Relaxed crystal structures

NbBSe (P-3m1), relaxed in r2SCAN:
{"group": "P-3m1", "cell": {"a": 3.259, "c": 10.329}, "sites": [["Nb", "2c", 0, 0, 0.1512], ["B", "2d", "1/3", "2/3", 0.9992], ["Se", "2d", "1/3", "2/3", 0.3234]]}

MoBSe (P-3m1), relaxed in r2SCAN:
{"group": "P-3m1", "cell": {"a": 3.206, "c": 10.033}, "sites": [["Mo", "2c", 0, 0, 0.1449], ["B", "2d", "1/3", "2/3", 1.0084], ["Se", "2d", "1/3", "2/3", 0.3221]]}

YAlSe (P4/nmm), relaxed in r2SCAN:
{"group": "P4/nmm", "origin": 2, "cell": {"a": 3.89, "c": 9.403}, "sites": [["Y", "2c", 0.25, 0.25, 0.2944], ["Al", "2a", 0.75, 0.25, 0], ["Se", "2c", 0.25, 0.25, 0.6207]]}

BeZrSe (P-3m1), relaxed in PBEsol:
{"group": "P-3m1", "cell": {"a": 3.652, "c": 9.577}, "sites": [["Zr", "2c", 0, 0, 0.189], ["Be", "2d", "1/3", "2/3", 0.9949], ["Se", "2d", "1/3", "2/3", 0.3539]]}
